Relaxed structures: amorphous SiO2/HfO2 with an oxide layer of 50% Ho and 50% Zr

Each slab has the added oxide between SiO2 below and HfO2 above. Learned potentials melted, quenched and relaxed it. DFT then relaxed only its middle, for up to 12 steps.

A slab (Hf24Ho4O110Si24Zr4), relaxed in r2SCAN:
166
Lattice="10.5 0 0 0 10.5 0 0 0 29" pbc="T T F"
O 9.89 1.242 5.231
O 2.17 0.05 5.271
O 4.675 0.869 5.296
O 7.197 1.579 5.473
O 4.207 8.718 5.633
O 5.341 3.475 5.752
Si 0.76 0.581 5.924
Si 3.661 10.243 5.901
Si 5.706 1.906 6.016
O 4.379 6.017 6.01
O 2.787 3.875 6.113
Si 8.631 1.666 6.224
Si 4.265 4.461 6.465
Si 4.683 7.5 6.623
O 0.191 9.733 6.63
O 1.183 1.843 6.849
O 8.65 3.185 6.813
O 0.354 4.46 6.781
O 6.298 7.531 6.885
Si 1.56 3.396 7.06
O 8.454 5.859 7.188
Si 9.352 4.511 7.417
O 8.646 0.603 7.466
O 3.704 10.429 7.526
O 5.608 1.663 7.633
Si 7.62 7.162 7.772
O 8.622 8.437 7.769
Si 9.533 9.768 7.773
O 3.813 7.754 7.979
O 4.452 4.374 8.09
Si 4.726 0.668 8.556
O 2.054 3.38 8.606
O 9.582 4.357 9.013
O 2.483 5.91 9.141
Si 3.164 4.433 9.155
O 10.311 9.621 9.22
O 7.021 6.835 9.258
O 5.772 10.151 9.284
Si 3.195 7.334 9.379
O 3.805 1.351 9.691
O 2.168 8.45 9.925
Si 0.575 8.677 10.334
O 4.496 7.181 10.364
O 8.306 2.773 10.547
Si 9.595 3.78 10.51
Si 6.098 7.082 10.546
O 10.473 7.16 10.491
O 3.597 4.258 10.685
Si 6.035 10.07 10.878
O 0.365 2.991 11.032
O 6.528 8.557 11.211
Si 3.706 1.124 11.292
O 6.911 0.765 11.455
O 9.316 5.043 11.536
O 4.566 10.235 11.581
O 6.414 5.989 11.693
O 0.538 9.346 11.795
Si 7.724 2.125 11.896
Si 9.904 6.498 11.898
O 4.457 2.336 12.003
O 2.366 0.807 12.079
Si 3.679 3.745 12.221
O 8.781 7.583 12.403
O 6.863 3.351 12.556
O 8.848 1.613 12.92
Ho 0.756 2.108 12.894
Si 6.311 4.82 12.888
O 2.362 3.698 13.113
O 4.679 4.692 13.119
O 0.379 6.629 13.198
Ho 3.119 9.457 13.288
Ho 6.9 7.841 13.528
Zr 10.142 8.75 13.581
O 4.874 8.429 13.869
O 6.975 5.586 14.108
O 0.286 0.16 14.301
O 8.261 9.586 14.27
O 1.591 8.499 14.367
O 4.062 2.435 14.764
O 10.2 2.66 14.8
Zr 8.92 0.932 14.954
Hf 3.47 4.332 15.249
O 3.208 6.368 15.278
O 3.327 10.168 15.309
O 1.288 4.602 15.436
Zr 1.232 6.733 15.5
O 6.924 7.547 15.602
O 10.018 8.149 15.618
Si 10.345 3.913 15.777
O 7.687 2.096 15.942
O 9.125 4.965 15.863
O 5.252 4.582 15.975
Ho 4.588 8.345 16.069
Zr 1.216 9.841 16.165
Hf 3.869 1.412 16.337
Hf 6.845 5.622 16.303
O 1.784 1.365 16.363
O 6.48 9.738 16.749
Hf 8.226 8.578 16.777
O 9.633 10.388 16.828
O 2.033 8.136 16.922
O 3.161 3.216 17.34
O 0.351 6.288 17.346
O 5.56 2.254 17.445
Si 7.205 2.456 17.448
O 10.426 3.441 17.37
O 5.372 6.806 17.43
O 8.173 6.699 17.671
O 7.54 4.034 17.775
O 4.23 10.317 17.809
Hf 9.368 5.152 18.144
Hf 1.328 2.127 18.187
O 1.342 10.459 18.32
O 7.794 1.36 18.492
O 8.059 9.262 18.719
Hf 6.292 10.35 18.667
O 2.885 5.73 18.782
Hf 1.335 6.948 18.987
Hf 4.388 3.167 19.126
Hf 9.754 10.309 19.129
Hf 4.496 6.784 19.205
O 2.813 1.835 19.472
O 2.869 8.248 19.465
Hf 3.148 10.187 19.467
O 0.002 1.625 19.623
O 5.295 4.938 19.644
O 0.153 5.33 19.646
O 0.141 8.579 19.641
O 5.352 1.466 19.741
O 5.395 8.764 19.658
O 4.103 3.333 21.317
O 9.354 3.326 21.314
O 4.096 6.842 21.322
O 9.348 6.836 21.314
O 4.094 10.339 21.319
O 9.345 10.337 21.312
O 1.382 3.334 21.506
O 6.631 3.334 21.506
O 1.374 6.836 21.513
O 6.623 6.837 21.515
O 1.372 10.337 21.512
O 6.622 10.335 21.514
Hf 0.26 1.586 21.798
Hf 5.51 1.586 21.801
Hf 0.265 5.082 21.797
Hf 5.514 5.083 21.802
Hf 0.259 8.587 21.799
Hf 5.507 8.588 21.807
Hf 2.847 3.334 22.9
Hf 8.099 3.331 22.897
Hf 2.845 6.836 22.903
Hf 8.098 6.834 22.899
Hf 2.843 10.337 22.903
Hf 8.095 10.335 22.899
O 1.696 1.589 23.328
O 4.138 1.587 23.275
O 6.948 1.587 23.327
O 9.388 1.581 23.272
O 1.702 5.083 23.326
O 4.142 5.085 23.271
O 6.954 5.082 23.327
O 9.393 5.08 23.265
O 1.696 8.587 23.326
O 4.137 8.591 23.279
O 6.949 8.585 23.329
O 9.389 8.586 23.269

A slab (Hf24Ho4O110Si24Zr4), relaxed in r2SCAN:
166
Lattice="10.5 0 0 0 10.5 0 0 0 29" pbc="T T F"
O 2.688 8.373 5.136
O 8.114 7.74 5.233
O 5.634 8.903 5.175
O 8.917 5.226 5.468
O 0.233 7.231 5.457
O 9.83 2.774 5.68
O 2.514 5.866 5.805
Si 4.132 8.754 5.837
O 7.098 3.295 5.884
Si 9.237 6.753 5.895
O 1.936 1.716 5.956
Si 1.753 7.309 5.983
Si 7.04 8.724 5.979
O 4.581 2.198 6.145
O 4.945 4.82 6.126
Si 8.638 3.799 6.181
O 7.721 10.191 6.199
O 3.812 10.216 6.445
Si 0.407 1.832 6.507
Si 5.612 3.394 6.549
O 10.269 0.332 6.552
Si 3.354 1.25 6.657
Si 3.883 5.871 6.7
O 4.424 7.41 6.725
Si 8.854 0.055 7.311
O 9.16 6.843 7.518
O 6.888 8.104 7.501
O 1.863 7.658 7.602
O 8.757 3.938 7.808
O 0.353 2.418 8.046
O 3.043 1.366 8.225
O 8.46 1.379 8.161
O 5.71 3.415 8.153
O 3.432 5.638 8.255
Si 8.254 7.881 8.373
O 9.001 9.326 8.355
Si 9.342 2.672 8.639
Si 2.546 6.866 8.88
Si 5.362 3.955 9.675
Si 3.19 1.808 9.787
O 5.336 5.579 9.789
O 1.312 6.287 9.77
O 8.138 7.251 9.822
O 3.577 7.665 9.8
O 3.935 3.233 9.971
O 9.639 2.897 10.2
O 1.703 1.995 10.425
O 3.998 0.667 10.622
Si 4.707 6.823 10.642
O 6.411 3.566 10.865
O 5.896 7.899 10.877
Si 0.506 2.806 11.091
Si 7.358 7.291 11.225
Si 0.804 5.962 11.253
O 0.931 4.331 11.555
O 9.796 6.267 11.734
O 7.153 5.902 11.987
O 4.12 6.303 12.029
Si 4.215 0.131 12.141
O 8.019 8.518 12.13
Si 6.844 4.296 12.289
O 1.526 6.814 12.427
O 3.52 9.214 12.404
O 0.062 2.2 12.521
O 5.841 10.428 12.495
O 8.365 0.611 12.582
Si 7.347 9.886 12.807
O 0.206 10.009 12.824
O 8.166 3.659 12.913
O 3.576 1.276 13.125
Si 9.9 0.835 13.168
Ho 10.271 7.991 13.208
Zr 3.3 7.526 13.404
O 5.732 4.203 13.456
Ho 9.886 4.619 13.454
O 7.322 9.419 14.375
O 9.374 6.462 14.511
O 9.856 1.14 14.744
Si 3.578 1.324 14.761
O 4.573 7.532 14.839
O 1.671 7.763 14.925
O 5.067 1.934 15.199
O 0.708 4.772 15.227
O 3.879 10.281 15.215
Zr 5.609 3.978 15.421
O 2.388 2.096 15.503
Zr 6.004 10.485 15.491
O 3.871 4.698 15.638
O 9.582 8.57 15.905
Hf 0.282 6.642 16.04
O 6.966 5.348 16.124
O 7.537 1.009 16.291
Ho 7.505 7.461 16.264
Hf 9.559 10.475 16.317
Zr 2.169 4.02 16.429
Ho 3.593 8.408 16.517
O 5.872 9.04 16.739
O 1.827 6.016 17.26
O 9.325 6.248 17.44
O 0.581 0.122 17.584
O 6.204 3.254 17.583
O 0.96 3.115 17.85
O 3.467 2.999 17.874
O 3.396 10.274 17.939
O 8.775 3.215 18.063
Hf 7.454 4.848 18.108
O 4.091 6.957 18.093
O 8.577 10.315 18.099
Hf 2.138 1.409 18.307
Hf 7.514 1.618 18.277
O 7.109 6.866 18.375
O 0.721 7.988 19.036
Hf 2.271 6.588 19.207
O 5.822 1.367 19.301
Hf 4.697 3.277 19.387
Hf 9.621 6.801 19.446
Hf 10.254 3.389 19.49
O 5.972 4.885 19.525
Hf 10.004 10.238 19.509
O 0.654 5.294 19.61
Hf 5.397 6.958 19.578
Hf 4.612 10.156 19.56
O 5.99 8.821 19.686
O 0.741 1.46 19.782
O 8.664 4.963 19.927
O 3.392 1.515 19.987
O 8.714 1.46 19.972
O 3.405 5.022 19.978
O 3.371 8.342 20.045
O 8.866 8.566 20.049
O 9.883 3.247 21.626
O 4.632 3.255 21.624
O 4.638 6.747 21.624
O 9.887 6.75 21.623
O 4.637 10.245 21.627
O 9.886 10.247 21.626
O 2.107 3.248 21.821
O 7.357 3.249 21.82
O 7.362 6.75 21.823
O 2.113 6.75 21.816
O 2.11 10.249 21.821
O 7.36 10.248 21.817
Hf 3.223 1.499 22.11
Hf 8.474 1.499 22.11
Hf 3.226 5 22.108
Hf 8.474 4.999 22.109
Hf 3.229 8.5 22.11
Hf 8.479 8.499 22.111
Hf 0.637 3.247 23.21
Hf 5.887 3.249 23.207
Hf 0.644 6.748 23.205
Hf 5.891 6.748 23.21
Hf 0.641 10.246 23.209
Hf 5.894 10.247 23.208
O 1.787 1.498 23.637
O 4.597 1.504 23.579
O 7.037 1.497 23.633
O 9.846 1.499 23.583
O 1.788 4.999 23.631
O 4.594 5.002 23.584
O 7.036 4.997 23.634
O 9.847 5.002 23.58
O 1.794 8.497 23.633
O 4.602 8.498 23.584
O 7.043 8.5 23.635
O 9.853 8.5 23.583

A slab (Hf24Ho4O110Si24Zr4), relaxed in r2SCAN:
166
Lattice="10.5 0 0 0 10.5 0 0 0 29" pbc="T T F"
O 8.064 9.692 5.046
O 6.904 7.275 5.287
O 8.141 2.042 5.487
O 1.685 6.778 5.557
O 9.667 7.594 5.562
O 1.143 9.414 5.551
O 4.306 6.373 5.684
Si 8.178 8.204 5.751
O 1.596 1.596 5.865
O 2.412 4.269 5.925
Si 8.206 0.493 6.041
Si 0.683 7.931 6.085
O 10.346 3.455 6.24
Si 2.838 5.842 6.211
Si 5.647 7.048 6.34
Si 0.858 0.258 6.433
Si 1.409 3.101 6.498
O 9.749 0.4 6.555
Si 8.802 3.103 6.564
O 8.108 4.556 6.739
O 6.993 0.261 7.136
O 5.395 8.51 7.069
O 7.948 8.412 7.372
O 6.148 6.028 7.488
O 0.767 7.976 7.715
O 2.857 6.079 7.805
Si 6.639 9.309 7.804
O 8.52 2.298 7.96
O 1.36 10.481 7.956
O 1.627 2.932 8.085
Si 7.375 5.182 8.056
O 4.144 3.836 8.178
Si 0.899 9.18 8.806
Si 3.692 5.237 8.928
Si 2.976 2.983 8.961
O 6.852 3.969 8.99
O 8.314 6.108 9.018
O 6.396 9.255 9.388
O 3.38 1.537 9.477
Si 8.023 2.882 9.461
O 4.732 6.121 9.748
O 2.175 8.777 9.786
O 2.799 4.285 10.059
O 10.489 9.653 10.092
O 8.977 3.976 10.297
O 7.655 1.734 10.493
Si 8.471 5.522 10.54
Si 5.95 9.33 10.941
Si 3.546 0.934 10.991
Si 1.371 9.476 11.033
O 4.643 10.273 11.035
O 6.96 5.648 11.227
Si 5.452 6.234 11.204
O 2.114 0.337 11.485
O 9.481 6.4 11.454
O 5.463 7.846 11.584
O 3.897 2.233 11.848
O 7.102 9.752 11.935
O 1.125 8.486 12.217
O 4.486 5.552 12.3
Zr 7.991 1.037 12.434
Zr 3.187 3.918 12.508
O 9.696 2.047 12.833
O 1.318 3.678 13.038
Si 9.637 6.236 13.094
O 9.37 4.639 13.246
O 6.604 1.795 13.467
Si 10.312 3.336 13.542
O 0.609 6.621 13.739
Si 1.328 8.085 13.766
O 8.626 7.122 13.936
Ho 5.063 7.777 14.054
O 3.941 3.504 14.236
O 2.867 8.037 14.197
O 8.543 10.24 14.287
O 0.664 9.396 14.541
O 6.271 6.087 14.588
Ho 6.269 3.866 14.739
O 4.64 9.83 14.753
O 10.247 3.23 15.188
Si 9.735 9.816 15.309
Ho 6.594 0.254 15.371
O 7.704 2.278 15.706
O 8.143 4.75 15.829
Zr 7.798 6.849 15.774
O 6.425 8.365 15.832
Hf 2.932 9.869 15.83
O 2.287 1.238 15.975
Hf 3.527 2.823 16.101
Si 8.853 3.308 16.059
O 5.077 1.642 16.194
O 9.979 0.549 16.335
O 4.979 4.397 16.33
O 9.408 8.502 16.253
O 1.932 8.404 16.682
O 9.38 3.219 17.628
O 3.951 10.086 17.655
O 1.462 3.16 17.845
O 6.846 6.446 17.829
O 9.479 6.375 17.782
O 6.752 10.3 17.842
Hf 0.377 8.066 17.875
Hf 0.275 1.383 17.957
O 1.479 6.291 18.037
O 4.231 6.522 17.953
Ho 5.439 8.302 18.024
O 4.042 2.989 18.073
O 6.59 3.039 18.159
Zr 5.347 1.331 18.335
Hf 5.329 4.842 18.259
O 1.028 10.087 18.275
Hf 0.192 4.796 18.38
O 9.147 1.217 19.2
O 9.17 8.482 19.194
Hf 8.095 6.574 19.414
Hf 7.998 3.046 19.506
Hf 2.893 6.598 19.49
Hf 2.692 9.971 19.479
Hf 7.956 10.036 19.505
Hf 2.71 3.029 19.581
O 9.195 4.748 19.735
O 3.909 8.39 19.677
O 3.888 1.178 19.753
O 3.906 4.783 19.769
O 1.338 1.452 19.908
O 6.7 4.87 19.937
O 1.386 8.173 19.872
O 6.725 8.296 19.893
O 6.683 1.284 20.009
O 1.363 4.685 20.009
O 2.551 3.046 21.609
O 7.807 3.042 21.617
O 2.556 6.541 21.609
O 7.807 6.536 21.614
O 2.551 10.039 21.608
O 7.801 10.045 21.616
O 0.027 3.046 21.814
O 5.277 3.042 21.803
O 0.028 6.545 21.806
O 5.279 6.542 21.811
O 0.021 10.042 21.801
O 5.275 10.044 21.811
Hf 1.137 1.292 22.089
Hf 6.392 1.294 22.1
Hf 1.142 4.796 22.095
Hf 6.394 4.791 22.097
Hf 1.141 8.296 22.091
Hf 6.39 8.293 22.097
Hf 3.804 3.041 23.193
Hf 9.055 3.043 23.204
Hf 3.804 6.541 23.197
Hf 9.057 6.542 23.199
Hf 3.801 10.042 23.196
Hf 9.055 10.041 23.198
O 2.505 1.292 23.562
O 4.946 1.296 23.621
O 7.758 1.296 23.576
O 10.2 1.288 23.617
O 2.506 4.797 23.572
O 4.948 4.788 23.616
O 7.758 4.792 23.575
O 10.202 4.797 23.622
O 2.508 8.294 23.566
O 4.949 8.291 23.622
O 7.761 8.292 23.567
O 10.203 8.295 23.619

A slab (Hf24Ho4O110Si24Zr4), relaxed in r2SCAN:
166
Lattice="10.5 0 0 0 10.5 0 0 0 29" pbc="T T F"
O 3.106 8.949 5.059
O 0.48 10.253 5.088
O 5.95 8.423 5.211
O 4.925 0.256 5.54
O 8.492 9.428 5.647
Si 4.584 9.181 5.737
O 8.967 1.576 5.789
Si 1.683 9.349 5.782
O 7.892 6.78 5.886
Si 9.61 0.079 5.967
Si 7.364 8.308 6.055
O 0.907 7.991 6.176
O 6.48 2.259 6.303
O 8.209 4.13 6.479
O 10.202 5.732 6.598
Si 5.309 1.259 6.744
Si 8.014 2.541 6.711
Si 8.597 5.654 6.829
O 3.987 2.076 7.112
O 2.145 10.183 7.094
Si 0.682 6.831 7.254
O 4.511 8.769 7.331
O 10.131 0.107 7.524
O 2.105 6.207 7.626
O 7.072 8.589 7.638
O 5.833 0.377 8.007
Si 1.116 0.447 8.087
O 1.533 2.036 8.072
O 8.243 2.182 8.283
Si 3.064 2.583 8.311
Si 5.747 9.278 8.277
O 3.358 4.165 8.378
O 8.265 6.064 8.379
O 0.012 7.313 8.659
Si 2.675 5.5 8.945
Si 9.107 7.045 9.411
O 1.233 10.278 9.509
O 3.902 6.381 9.607
O 3.521 1.78 9.655
O 5.483 8.602 9.726
Si 7.923 2.115 9.864
O 8.642 8.479 9.994
O 1.56 5.133 10.077
O 6.403 2.637 10.306
O 8.078 0.594 10.357
Si 4.961 7.253 10.532
O 8.897 3.254 10.562
O 9.297 6.017 10.641
O 6.316 6.319 10.958
Si 2.922 1.708 11.145
Si 8.643 9.721 11.091
Si 1.149 9.832 11.058
O 1.784 2.832 11.345
O 1.442 8.308 11.338
Si 9.187 4.615 11.369
Si 1.552 4.415 11.54
O 10.143 10.174 11.551
O 2.311 0.341 11.685
Si 5.79 2.704 11.794
O 4.21 2.25 12.036
O 4.382 7.595 11.956
O 0.063 4.501 12.229
O 7.788 9.252 12.35
O 5.546 4.264 12.4
Si 6.521 5.624 12.406
O 8.042 4.866 12.543
O 2.673 5.044 12.498
O 6.679 1.958 12.853
Ho 2.502 7.482 12.932
O 6.451 6.374 13.809
Zr 3.784 3.79 13.872
O 2.898 9.288 13.925
Ho 7.089 8.672 14.214
O 5.457 10.242 14.205
O 2.089 3.374 14.735
O 1.468 6.61 14.691
Hf 6.352 1.475 14.767
O 8.307 2.732 14.77
Zr 8.75 4.71 14.778
Si 4.167 9.431 14.848
O 4.472 2.253 14.883
O 8.954 6.751 14.94
O 4.97 8.015 15.095
O 7.809 0.073 15.291
O 4.005 5.243 15.258
Zr 1.816 5.189 15.79
O 0.329 0.822 15.892
O 10.356 4.407 15.977
O 7.225 4.915 16.037
Zr 9.047 1.416 16.137
Ho 2.351 1.483 16.08
Hf 5.556 6.311 16.09
O 3.678 10.178 16.201
Si 8.978 7.303 16.464
O 7.423 7.911 16.622
O 10.022 8.507 16.567
O 6.561 2.181 16.708
O 4.823 7.376 17.61
O 1.63 2.883 17.679
O 9.14 6.125 17.651
O 8.967 2.995 17.818
Hf 6.949 3.716 17.825
O 5.442 5.015 17.81
O 1.681 5.566 17.794
O 8.825 0.314 17.944
O 1.902 0.296 18.009
Hf 0.197 9.561 18.128
Hf 0.171 4.135 18.198
Ho 3.585 9.195 18.246
O 5.578 10.247 18.189
Hf 7.314 9.287 18.39
O 1.526 8.211 18.625
O 3.86 2.386 19.109
O 9.194 8.476 19.092
Hf 5.227 6.347 19.412
Hf 2.028 1.639 19.483
O 6.993 2.475 19.464
O 6.853 7.693 19.477
Hf 5.346 1.21 19.573
Hf 8.929 1.562 19.609
Hf 2.08 6.522 19.583
Hf 8.681 6.627 19.599
O 0.156 2.74 19.752
O 3.723 7.675 19.833
O 7.197 5.208 19.865
O 0.068 5.502 19.905
O 0.072 0.161 19.953
O 3.585 5.188 20.023
O 7.304 0.01 20.06
O 3.596 0.059 20.052
O 1.878 1.206 21.651
O 5.379 1.205 21.655
O 8.879 1.206 21.655
O 1.88 6.457 21.661
O 5.379 6.453 21.658
O 8.883 6.457 21.657
O 1.883 3.93 21.85
O 5.383 9.177 21.849
O 5.382 3.927 21.852
O 8.883 3.93 21.855
O 1.882 9.178 21.853
O 8.881 9.178 21.852
Hf 0.132 5.045 22.142
Hf 3.633 5.044 22.14
Hf 7.132 5.042 22.14
Hf 0.131 10.293 22.136
Hf 3.633 10.291 22.135
Hf 7.133 10.293 22.138
Hf 1.882 2.455 23.237
Hf 5.381 2.455 23.241
Hf 8.882 2.455 23.241
Hf 1.881 7.707 23.245
Hf 5.381 7.706 23.242
Hf 8.881 7.706 23.242
O 0.131 1.16 23.608
O 3.631 1.159 23.606
O 7.132 1.159 23.612
O 0.131 6.411 23.616
O 3.633 6.41 23.614
O 7.132 6.41 23.611
O 0.134 3.6 23.665
O 3.631 3.601 23.665
O 7.13 3.6 23.667
O 0.131 8.854 23.665
O 3.633 8.852 23.666
O 7.13 8.851 23.666

A slab (Hf24Ho4O110Si24Zr4), relaxed in r2SCAN:
166
Lattice="10.5 0 0 0 10.5 0 0 0 29" pbc="T T F"
O 5.563 3.87 5.161
O 8.309 4.967 5.175
O 2.836 3.386 5.395
O 0.028 6.51 5.434
O 0.514 9.245 5.55
O 0.252 3.848 5.658
O 1.137 1.319 5.853
Si 7.028 4.199 5.863
Si 9.777 5.136 5.897
Si 4.324 3.213 6.037
O 6.629 0.207 6.055
O 9.182 0.542 6.074
O 7.637 2.713 6.071
Si 1.472 2.885 6.131
O 4.456 1.588 6.166
O 4.326 9.26 6.214
Si 0.607 7.782 6.265
Si 0.201 0.11 6.386
Si 5.103 0.162 6.607
Si 7.81 1.194 6.571
O 2.194 7.564 6.583
O 6.644 5.121 7.158
Si 3.623 8.075 7.153
O 4.559 6.758 7.367
O 4.365 4.037 7.46
O 9.522 5.233 7.484
O 10.154 7.907 7.588
O 1.792 2.909 7.723
Si 5.218 5.362 7.926
O 0.399 10.289 8.007
O 5.194 0.178 8.215
O 7.838 1.337 8.172
O 3.38 8.829 8.579
Si 10.381 8.952 8.82
Si 9.297 4.605 8.968
Si 1.467 3.693 9.123
O 10.387 3.439 9.297
O 7.962 3.751 9.283
Si 4.347 9.89 9.342
O 1.598 5.33 9.399
Si 7.615 2.171 9.527
O 5.423 5.504 9.501
O 9.054 9.379 9.604
O 0.78 7.992 9.813
O 9.572 5.879 9.939
O 3.403 0.447 10.125
O 6.137 2.245 10.19
Si 0.61 6.405 10.245
O 2.3 2.915 10.266
O 5.403 9.162 10.293
O 8.456 1.293 10.605
Si 8.75 10.243 10.935
Si 2.945 1.676 11.041
Si 5.391 5.763 11.12
O 6.372 7.041 11.519
O 3.915 6.084 11.616
Si 5.828 2.75 11.721
Si 6.12 8.664 11.675
O 7.621 9.4 11.736
O 5.945 4.359 11.779
O 10.105 10.311 11.838
O 4.216 2.245 11.9
O 0.756 6.345 11.85
O 1.98 1.032 12.185
O 10.274 2.342 12.726
Si 0.459 0.854 12.755
O 6.528 1.872 12.867
O 5.276 9.178 12.916
Ho 2.557 5.864 13.189
Ho 9.698 6.994 13.546
Ho 4.724 0.679 13.591
O 9.444 4.822 13.728
Si 10.409 3.507 13.878
O 1.463 3.965 14.028
O 0.365 0.249 14.238
O 1.117 7.049 14.388
O 6.695 5.343 14.64
O 3.825 4.886 14.659
O 8.753 8.958 14.735
O 3.177 10.125 14.772
Ho 8.133 0.768 14.861
O 4.213 2.237 15.075
O 9.669 2.835 15.178
O 6.037 0.193 15.342
O 3.649 7.298 15.359
Zr 8.188 4.56 15.621
O 7.211 2.69 15.736
Zr 2.842 3.513 15.733
Zr 5.229 5.886 15.838
O 9.246 6.656 15.753
Hf 1.584 10.467 15.868
O 1.459 1.974 16.02
O 6.079 7.786 16.041
Si 9.169 8.262 16.14
Hf 4.542 9.161 16.068
Hf 1.821 7.077 16.241
O 0.245 8.7 16.487
Zr 5.569 1.978 16.643
O 1.948 5.119 16.835
O 9.005 0.653 16.853
O 2.564 8.865 16.97
O 4.153 0.57 17.197
O 4.685 3.852 17.162
Hf 10.188 2.291 17.262
O 7.142 5.528 17.259
O 9.148 3.992 17.452
O 8.316 8.603 17.503
O 1.214 0.337 17.947
O 4.699 6.431 17.866
O 4.976 8.929 18.01
Hf 6.521 7.718 18.108
O 6.546 1.096 18.347
O 1.297 3.058 18.369
O 1.214 6.95 18.373
Hf 1.369 8.9 18.734
Hf 8.455 0.04 18.861
Hf 1.427 5.019 18.942
Hf 5.068 4.952 19.046
Hf 4.872 0.112 19.099
Hf 8.199 4.974 19.058
O 9.723 1.597 19.156
Hf 1.631 1.477 19.552
O 3.504 1.617 19.551
O 6.718 3.795 19.57
O 3.208 4.458 19.641
O 6.755 6.385 19.556
O 6.807 9.344 19.6
O 10.086 9.332 19.577
O 10.132 4.601 19.701
O 3.031 9.416 19.667
O 1.419 0.125 21.252
O 4.923 0.123 21.251
O 8.422 0.127 21.252
O 1.428 5.376 21.265
O 4.926 5.375 21.265
O 8.429 5.38 21.271
O 1.427 8.096 21.448
O 4.925 8.094 21.449
O 1.423 2.849 21.456
O 4.926 2.848 21.453
O 8.425 2.852 21.46
O 8.426 8.098 21.457
Hf 3.175 3.964 21.745
Hf 3.176 9.212 21.731
Hf 6.674 9.212 21.735
Hf 10.177 9.214 21.733
Hf 6.675 3.966 21.75
Hf 10.176 3.967 21.752
Hf 1.422 1.374 22.839
Hf 4.923 1.374 22.838
Hf 8.422 1.374 22.841
Hf 1.429 6.629 22.846
Hf 4.926 6.628 22.848
Hf 8.428 6.631 22.853
O 3.174 0.081 23.203
O 6.672 0.079 23.208
O 10.171 0.079 23.208
O 3.179 5.332 23.22
O 6.676 5.333 23.225
O 10.183 5.333 23.228
O 3.173 2.522 23.269
O 6.672 2.521 23.272
O 10.173 2.521 23.274
O 3.177 7.777 23.267
O 6.674 7.776 23.269
O 10.18 7.777 23.267
